Relaxed structures from a DFT study of the reaction Si2H6(g) + H* → SiH3* + SiH4(g) (exchange with a surface group; the two bonds swap partners) at a surface Ge atom on H-covered Ge(001)-2×1

They can include metastable forms and reference structures, such as a clean host or a free molecule. Learned potentials proposed many of the starting structures, and made any amorphous part.

A slab (Ge112H54Si2), relaxed in r2SCAN+rVV10 with the first 64 atoms held:
168
Lattice="16.001 0 0 0 16.001 0 0 0 27.5" pbc="T T F"
H 2 0.829 6
H 6 0.829 6
H 10.001 0.829 6
H 14.001 0.829 6
H 2 3.171 6
H 6 3.171 6
H 10.001 3.171 6
H 14.001 3.171 6
H 2 4.829 6
H 6 4.829 6
H 10.001 4.829 6
H 14.001 4.829 6
H 2 7.171 6
H 6 7.171 6
H 10.001 7.171 6
H 14.001 7.171 6
H 2 8.83 6
H 6 8.83 6
H 10.001 8.83 6
H 14.001 8.83 6
H 2 11.172 6
H 6 11.172 6
H 10.001 11.172 6
H 14.001 11.172 6
H 2 12.83 6
H 6 12.83 6
H 10.001 12.83 6
H 14.001 12.83 6
H 2 15.172 6
H 6 15.172 6
H 10.001 15.172 6
H 14.001 15.172 6
Ge 2 2 7
Ge 6 2 7
Ge 10.001 2 7
Ge 14.001 2 7
Ge 2 6 7
Ge 6 6 7
Ge 10.001 6 7
Ge 14.001 6 7
Ge 2 10.001 7
Ge 6 10.001 7
Ge 10.001 10.001 7
Ge 14.001 10.001 7
Ge 2 14.001 7
Ge 6 14.001 7
Ge 10.001 14.001 7
Ge 14.001 14.001 7
Ge 0 2 8.414
Ge 4 2 8.414
Ge 8.001 2 8.414
Ge 12.001 2 8.414
Ge 0 6 8.414
Ge 4 6 8.414
Ge 8.001 6 8.414
Ge 12.001 6 8.414
Ge 0 10.001 8.414
Ge 4 10.001 8.414
Ge 8.001 10.001 8.414
Ge 12.001 10.001 8.414
Ge 0 14.001 8.414
Ge 4 14.001 8.414
Ge 8.001 14.001 8.414
Ge 12.001 14.001 8.414
Ge 4.032 0 9.823
Ge 7.969 0 9.823
Ge 12.031 0 9.822
Ge 15.97 0 9.822
Ge 4.033 4 9.823
Ge 7.968 4.001 9.823
Ge 12.031 3.999 9.82
Ge 15.97 4 9.82
Ge 4.032 8 9.824
Ge 7.969 8.001 9.824
Ge 12.031 8 9.822
Ge 15.97 8.001 9.822
Ge 4.033 12 9.823
Ge 7.968 12.001 9.823
Ge 12.031 12.001 9.82
Ge 15.971 12.002 9.82
Ge 2 0 11.15
Ge 10 0 11.15
Ge 2 3.999 11.148
Ge 10 3.999 11.148
Ge 10 8.001 11.15
Ge 2 12.002 11.148
Ge 10 12.002 11.147
Ge 2 8.001 11.15
Ge 6 0 11.323
Ge 14.001 0 11.319
Ge 6 4.003 11.325
Ge 14.001 3.996 11.314
Ge 6 8.001 11.324
Ge 14.001 8 11.317
Ge 6 11.998 11.325
Ge 14.001 12.005 11.314
Ge 2 2 12.513
Ge 10 2 12.513
Ge 2 5.998 12.511
Ge 10 5.998 12.511
Ge 2 10.003 12.511
Ge 10 10.003 12.511
Ge 2 14.001 12.513
Ge 10 14.001 12.513
Ge 6 2.001 12.786
Ge 14 2 12.781
Ge 6 6.004 12.792
Ge 14 5.994 12.771
Ge 6 9.997 12.792
Ge 14.001 10.007 12.771
Ge 6 14 12.786
Ge 14.001 14.001 12.78
Ge 0.117 2 14.071
Ge 3.881 2.001 14.075
Ge 8.119 2.002 14.074
Ge 11.883 1.999 14.071
Ge 0.111 5.994 14.062
Ge 3.878 5.998 14.078
Ge 8.122 5.998 14.078
Ge 11.889 5.993 14.062
Ge 0.111 10.008 14.062
Ge 3.878 10.002 14.078
Ge 8.123 10.003 14.078
Ge 11.889 10.008 14.062
Ge 0.117 14.001 14.071
Ge 3.881 13.999 14.074
Ge 8.12 14 14.075
Ge 11.883 14.001 14.071
Ge 0.75 0 15.332
Ge 3.246 0 15.334
Ge 8.754 0 15.334
Ge 11.25 0 15.332
Ge 0.748 4 15.332
Ge 3.243 3.999 15.339
Ge 8.757 4 15.339
Ge 11.252 4 15.333
Ge 0.722 8 15.316
Ge 3.21 8 15.317
Ge 8.79 8.001 15.316
Ge 11.278 8.001 15.316
Ge 0.748 12.001 15.332
Ge 3.243 12.001 15.339
Ge 8.757 12.002 15.339
Ge 11.252 12.001 15.333
H 5.997 6.297 16.568
H 6.001 9.702 16.555
H 0.213 -0.001 16.774
H 3.78 0 16.776
H 8.22 0 16.777
H 11.787 0 16.774
H 0.207 4.002 16.772
H 3.778 3.999 16.781
H 8.222 3.998 16.781
H 11.793 4.003 16.773
H 0.195 8 16.761
H 3.7 8 16.779
H 8.302 8 16.778
H 11.804 8.001 16.761
H 0.207 11.998 16.772
H 3.778 12.003 16.781
H 8.222 12.002 16.781
H 11.793 11.999 16.773
Si 6.007 9.18 17.949
Si 6.007 6.83 17.958
H 7.217 6.307 18.645
H 4.804 9.709 18.644
H 7.215 9.709 18.634
H 4.805 6.308 18.66

A slab (Ge112H54Si2), relaxed in r2SCAN+rVV10 with the first 64 atoms held:
168
Lattice="16.001 0 0 0 16.001 0 0 0 27.5" pbc="T T F"
H 2 0.829 6
H 6 0.829 6
H 10.001 0.829 6
H 14.001 0.829 6
H 2 3.171 6
H 6 3.171 6
H 10.001 3.171 6
H 14.001 3.171 6
H 2 4.829 6
H 6 4.829 6
H 10.001 4.829 6
H 14.001 4.829 6
H 2 7.171 6
H 6 7.171 6
H 10.001 7.171 6
H 14.001 7.171 6
H 2 8.83 6
H 6 8.83 6
H 10.001 8.83 6
H 14.001 8.83 6
H 2 11.172 6
H 6 11.172 6
H 10.001 11.172 6
H 14.001 11.172 6
H 2 12.83 6
H 6 12.83 6
H 10.001 12.83 6
H 14.001 12.83 6
H 2 15.172 6
H 6 15.172 6
H 10.001 15.172 6
H 14.001 15.172 6
Ge 2 2 7
Ge 6 2 7
Ge 10.001 2 7
Ge 14.001 2 7
Ge 2 6 7
Ge 6 6 7
Ge 10.001 6 7
Ge 14.001 6 7
Ge 2 10.001 7
Ge 6 10.001 7
Ge 10.001 10.001 7
Ge 14.001 10.001 7
Ge 2 14.001 7
Ge 6 14.001 7
Ge 10.001 14.001 7
Ge 14.001 14.001 7
Ge 0 2 8.414
Ge 4 2 8.414
Ge 8.001 2 8.414
Ge 12.001 2 8.414
Ge 0 6 8.414
Ge 4 6 8.414
Ge 8.001 6 8.414
Ge 12.001 6 8.414
Ge 0 10.001 8.414
Ge 4 10.001 8.414
Ge 8.001 10.001 8.414
Ge 12.001 10.001 8.414
Ge 0 14.001 8.414
Ge 4 14.001 8.414
Ge 8.001 14.001 8.414
Ge 12.001 14.001 8.414
Ge 4.031 0 9.822
Ge 7.969 0 9.822
Ge 12.034 0.001 9.82
Ge 15.97 0 9.822
Ge 4.03 3.999 9.822
Ge 7.969 4 9.822
Ge 12.034 3.999 9.821
Ge 15.97 4 9.822
Ge 4.032 8.001 9.823
Ge 7.969 8.001 9.824
Ge 12.031 8.001 9.823
Ge 15.969 8.001 9.823
Ge 4.031 12 9.823
Ge 7.968 12 9.823
Ge 12.031 11.999 9.823
Ge 15.969 12 9.824
Ge 2.001 -0.001 11.15
Ge 10.003 0.003 11.145
Ge 2 4 11.15
Ge 10.003 3.998 11.145
Ge 2 8.001 11.151
Ge 10 8.003 11.151
Ge 2 11.999 11.152
Ge 10 11.999 11.151
Ge 5.999 0.001 11.319
Ge 14.001 0 11.319
Ge 5.998 3.999 11.318
Ge 14.001 4 11.32
Ge 6 8.003 11.322
Ge 14 8.001 11.321
Ge 5.999 11.999 11.322
Ge 14 11.999 11.322
Ge 2 1.999 12.513
Ge 10.001 2 12.512
Ge 1.999 6 12.513
Ge 10.006 5.997 12.505
Ge 2.001 10 12.517
Ge 9.996 10.001 12.522
Ge 2.001 14 12.514
Ge 10.005 14.004 12.505
Ge 5.999 2 12.782
Ge 14.001 2 12.783
Ge 5.996 5.999 12.777
Ge 14.001 6 12.783
Ge 5.999 10.002 12.791
Ge 13.998 9.999 12.787
Ge 5.997 14.002 12.78
Ge 14.001 14.002 12.781
Ge 0.118 2 14.073
Ge 3.882 1.999 14.073
Ge 8.118 2.001 14.071
Ge 11.882 2 14.072
Ge 0.117 6 14.073
Ge 3.881 6 14.073
Ge 8.119 5.993 14.053
Ge 11.882 6 14.072
Ge 0.117 9.999 14.074
Ge 3.881 9.999 14.081
Ge 8.114 10.003 14.089
Ge 11.88 9.999 14.08
Ge 0.117 14.001 14.072
Ge 3.882 13.999 14.076
Ge 8.12 14.009 14.055
Ge 11.884 14.003 14.07
Ge 0.752 -0.001 15.334
Ge 3.247 -0.001 15.335
Ge 8.752 0 15.329
Ge 11.247 0 15.332
Ge 0.752 4 15.333
Ge 3.248 3.999 15.334
Ge 8.751 4.002 15.329
Ge 11.246 4 15.333
Ge 0.752 7.999 15.335
Ge 3.247 7.998 15.338
Ge 8.75 7.983 15.32
Ge 11.244 7.996 15.339
Ge 0.747 12.001 15.333
Ge 3.242 12 15.338
Ge 8.757 12.02 15.323
Ge 11.251 12.006 15.336
H 6.186 9.955 16.69
H 0.215 -0.001 16.775
H 3.783 0.001 16.778
H 11.781 -0.001 16.775
H 0.216 3.998 16.775
H 3.783 4 16.776
H 8.21 4.01 16.769
H 11.78 4.002 16.776
H 8.194 7.926 16.753
H 0.213 7.997 16.776
H 3.781 7.993 16.781
H 11.772 7.991 16.784
H 0.21 12.003 16.775
H 3.768 12.003 16.784
H 11.781 12.012 16.78
H 8.218 12.076 16.762
H 8.212 15.992 16.77
H 9.535 10.05 17.956
Si 6.332 10.28 18.135
H 6.053 11.726 18.321
H 5.311 9.506 18.89
Si 8.469 9.763 18.952
H 8.557 8.33 19.334
H 8.729 10.587 20.163

A slab (Ge112H54Si2), relaxed in r2SCAN+rVV10 with the first 64 atoms held:
168
Lattice="16.001 0 0 0 16.001 0 0 0 27.5" pbc="T T F"
H 2 0.829 6
H 6 0.829 6
H 10.001 0.829 6
H 14.001 0.829 6
H 2 3.171 6
H 6 3.171 6
H 10.001 3.171 6
H 14.001 3.171 6
H 2 4.829 6
H 6 4.829 6
H 10.001 4.829 6
H 14.001 4.829 6
H 2 7.171 6
H 6 7.171 6
H 10.001 7.171 6
H 14.001 7.171 6
H 2 8.83 6
H 6 8.83 6
H 10.001 8.83 6
H 14.001 8.83 6
H 2 11.172 6
H 6 11.172 6
H 10.001 11.172 6
H 14.001 11.172 6
H 2 12.83 6
H 6 12.83 6
H 10.001 12.83 6
H 14.001 12.83 6
H 2 15.172 6
H 6 15.172 6
H 10.001 15.172 6
H 14.001 15.172 6
Ge 2 2 7
Ge 6 2 7
Ge 10.001 2 7
Ge 14.001 2 7
Ge 2 6 7
Ge 6 6 7
Ge 10.001 6 7
Ge 14.001 6 7
Ge 2 10.001 7
Ge 6 10.001 7
Ge 10.001 10.001 7
Ge 14.001 10.001 7
Ge 2 14.001 7
Ge 6 14.001 7
Ge 10.001 14.001 7
Ge 14.001 14.001 7
Ge 0 2 8.414
Ge 4 2 8.414
Ge 8.001 2 8.414
Ge 12.001 2 8.414
Ge 0 6 8.414
Ge 4 6 8.414
Ge 8.001 6 8.414
Ge 12.001 6 8.414
Ge 0 10.001 8.414
Ge 4 10.001 8.414
Ge 8.001 10.001 8.414
Ge 12.001 10.001 8.414
Ge 0 14.001 8.414
Ge 4 14.001 8.414
Ge 8.001 14.001 8.414
Ge 12.001 14.001 8.414
Ge 4.032 0 9.822
Ge 7.969 0 9.822
Ge 12.031 0 9.822
Ge 15.969 -0.001 9.821
Ge 4.031 4 9.823
Ge 7.969 4.001 9.823
Ge 12.032 4 9.822
Ge 15.97 4.001 9.823
Ge 4.032 8 9.823
Ge 7.969 8 9.823
Ge 12.032 8 9.822
Ge 15.971 8 9.823
Ge 4.031 12.001 9.822
Ge 7.969 12.001 9.822
Ge 12.032 12.001 9.822
Ge 15.969 12.001 9.822
Ge 10.001 4 11.149
Ge 10.001 8 11.15
Ge 1.999 12.001 11.148
Ge 10.001 12.002 11.148
Ge 1.999 15.999 11.147
Ge 10 0 11.15
Ge 2 4.002 11.151
Ge 2.001 7.999 11.151
Ge 6.001 0 11.321
Ge 14 -0.001 11.319
Ge 6 4.002 11.322
Ge 14.001 4 11.32
Ge 6 7.998 11.323
Ge 14.001 8 11.32
Ge 6 12.002 11.319
Ge 14.001 12.001 11.32
Ge 1.997 1.998 12.508
Ge 10 2 12.514
Ge 2.005 6 12.519
Ge 10.001 5.999 12.513
Ge 1.998 10.002 12.51
Ge 10.002 10.002 12.51
Ge 2 14.001 12.512
Ge 10 14.001 12.513
Ge 6.001 2 12.783
Ge 14 1.998 12.78
Ge 5.999 5.999 12.79
Ge 14.002 6.001 12.782
Ge 6 10.001 12.78
Ge 14.001 10.001 12.782
Ge 6 14.001 12.783
Ge 14 14 12.782
Ge 0.116 1.998 14.069
Ge 3.879 1.996 14.065
Ge 8.118 2.001 14.076
Ge 11.884 1.998 14.071
Ge 0.118 6.001 14.073
Ge 3.884 5.999 14.088
Ge 8.119 5.998 14.074
Ge 11.884 6.001 14.071
Ge 0.117 10.001 14.071
Ge 3.881 10.003 14.066
Ge 8.118 10.004 14.067
Ge 11.883 10.002 14.071
Ge 0.117 14.001 14.072
Ge 3.882 14 14.073
Ge 8.118 14.001 14.074
Ge 11.882 14 14.073
Ge 0.752 -0.001 15.332
Ge 3.247 0 15.332
Ge 8.753 0 15.335
Ge 11.249 0 15.334
Ge 0.747 3.997 15.331
Ge 3.241 3.988 15.331
Ge 8.76 4.001 15.336
Ge 11.254 4 15.332
Ge 0.751 8.002 15.334
Ge 3.246 8.01 15.333
Ge 8.755 8.003 15.322
Ge 11.25 8.001 15.331
Ge 0.752 12.001 15.333
Ge 3.248 12 15.332
Ge 8.752 12 15.335
Ge 11.248 12 15.334
H 5.983 5.993 16.676
H 0.215 0 16.774
H 3.784 0.005 16.774
H 8.218 -0.001 16.777
H 11.785 0 16.776
H 0.213 3.994 16.774
H 3.768 3.956 16.775
H 8.235 4 16.782
H 11.79 4.001 16.774
H 0.216 8.004 16.776
H 3.78 8.043 16.775
H 8.218 8.01 16.763
H 11.779 8.002 16.776
H 0.216 12 16.775
H 3.785 11.997 16.774
H 8.216 11.995 16.776
H 11.783 12.001 16.776
Si 5.757 5.849 18.141
H 4.305 6.006 18.411
H 6.164 4.48 18.549
H 6.632 8.819 18.87
H 8.41 7.232 19.265
Si 6.945 7.452 19.36
H 6.548 7.361 20.789

A slab (Ge112H50Si), relaxed in r2SCAN+rVV10 with the first 64 atoms held:
163
Lattice="16.001 0 0 0 16.001 0 0 0 27.5" pbc="T T F"
H 2 0.829 6
H 6 0.829 6
H 10.001 0.829 6
H 14.001 0.829 6
H 2 3.171 6
H 6 3.171 6
H 10.001 3.171 6
H 14.001 3.171 6
H 2 4.829 6
H 6 4.829 6
H 10.001 4.829 6
H 14.001 4.829 6
H 2 7.171 6
H 6 7.171 6
H 10.001 7.171 6
H 14.001 7.171 6
H 2 8.83 6
H 6 8.83 6
H 10.001 8.83 6
H 14.001 8.83 6
H 2 11.172 6
H 6 11.172 6
H 10.001 11.172 6
H 14.001 11.172 6
H 2 12.83 6
H 6 12.83 6
H 10.001 12.83 6
H 14.001 12.83 6
H 2 15.172 6
H 6 15.172 6
H 10.001 15.172 6
H 14.001 15.172 6
Ge 2 2 7
Ge 6 2 7
Ge 10.001 2 7
Ge 14.001 2 7
Ge 2 6 7
Ge 6 6 7
Ge 10.001 6 7
Ge 14.001 6 7
Ge 2 10.001 7
Ge 6 10.001 7
Ge 10.001 10.001 7
Ge 14.001 10.001 7
Ge 2 14.001 7
Ge 6 14.001 7
Ge 10.001 14.001 7
Ge 14.001 14.001 7
Ge 0 2 8.414
Ge 4 2 8.414
Ge 8.001 2 8.414
Ge 12.001 2 8.414
Ge 0 6 8.414
Ge 4 6 8.414
Ge 8.001 6 8.414
Ge 12.001 6 8.414
Ge 0 10.001 8.414
Ge 4 10.001 8.414
Ge 8.001 10.001 8.414
Ge 12.001 10.001 8.414
Ge 0 14.001 8.414
Ge 4 14.001 8.414
Ge 8.001 14.001 8.414
Ge 12.001 14.001 8.414
Ge 4.032 0 9.822
Ge 7.969 0 9.822
Ge 12.032 0 9.822
Ge 15.969 0 9.823
Ge 4.031 4 9.822
Ge 7.969 4.001 9.822
Ge 12.033 4 9.821
Ge 15.97 4 9.822
Ge 4.031 8 9.822
Ge 7.969 8.001 9.822
Ge 12.032 8 9.822
Ge 15.97 8 9.823
Ge 4.031 12.001 9.823
Ge 7.969 12.001 9.822
Ge 12.032 12.001 9.822
Ge 15.97 12.001 9.822
Ge 2 0 11.149
Ge 10 0 11.149
Ge 2 4 11.149
Ge 10.001 3.999 11.147
Ge 2 8.001 11.149
Ge 10.001 8 11.149
Ge 2 12 11.149
Ge 10.001 12.002 11.148
Ge 6 0 11.32
Ge 14 0 11.321
Ge 6 4.001 11.321
Ge 14.001 4 11.32
Ge 5.999 8.001 11.319
Ge 14 8 11.32
Ge 6 12 11.321
Ge 14.001 12.001 11.32
Ge 2 2 12.512
Ge 10.001 2 12.512
Ge 2 6 12.513
Ge 10.003 5.998 12.509
Ge 2.001 10.001 12.513
Ge 10.002 10.002 12.51
Ge 2 14.001 12.512
Ge 10 14.001 12.512
Ge 6 2 12.782
Ge 14 2 12.783
Ge 6 6.002 12.782
Ge 14 6 12.782
Ge 5.999 10 12.783
Ge 14 10.001 12.781
Ge 6 14.001 12.782
Ge 14 14.001 12.783
Ge 0.118 2 14.072
Ge 3.882 2 14.071
Ge 8.118 2.002 14.07
Ge 11.881 2 14.073
Ge 0.117 6 14.071
Ge 3.882 6.001 14.073
Ge 8.122 6.006 14.065
Ge 11.882 5.998 14.071
Ge 0.117 10.001 14.071
Ge 3.882 10 14.074
Ge 8.12 9.996 14.068
Ge 11.882 10.003 14.071
Ge 0.118 14.001 14.071
Ge 3.882 14.001 14.072
Ge 8.118 14.001 14.071
Ge 11.881 14.001 14.073
Ge 0.752 0 15.332
Ge 3.248 0 15.332
Ge 8.751 0.001 15.332
Ge 11.247 0 15.333
Ge 0.753 4.001 15.332
Ge 3.248 4 15.333
Ge 8.749 4.004 15.33
Ge 11.245 4 15.334
Ge 0.749 8.001 15.331
Ge 3.244 8 15.335
Ge 11.242 8.001 15.326
Ge 0.752 12.001 15.332
Ge 3.248 12.001 15.333
Ge 8.75 11.999 15.331
Ge 11.245 12.001 15.334
Ge 8.742 8 15.352
H 0.216 -0.001 16.774
H 3.783 0.001 16.775
H 8.215 0.001 16.774
H 11.782 0 16.776
H 0.217 4 16.774
H 3.783 4 16.775
H 8.211 3.999 16.771
H 11.779 4.003 16.777
H 0.212 8 16.772
H 3.772 8.001 16.779
H 11.776 8.001 16.77
H 0.217 12 16.774
H 3.782 12.002 16.776
H 8.214 12.002 16.773
H 11.779 12 16.777
H 6.455 7.898 17.593
Si 7.939 7.968 17.584
H 8.484 6.779 18.289
H 8.372 9.195 18.3
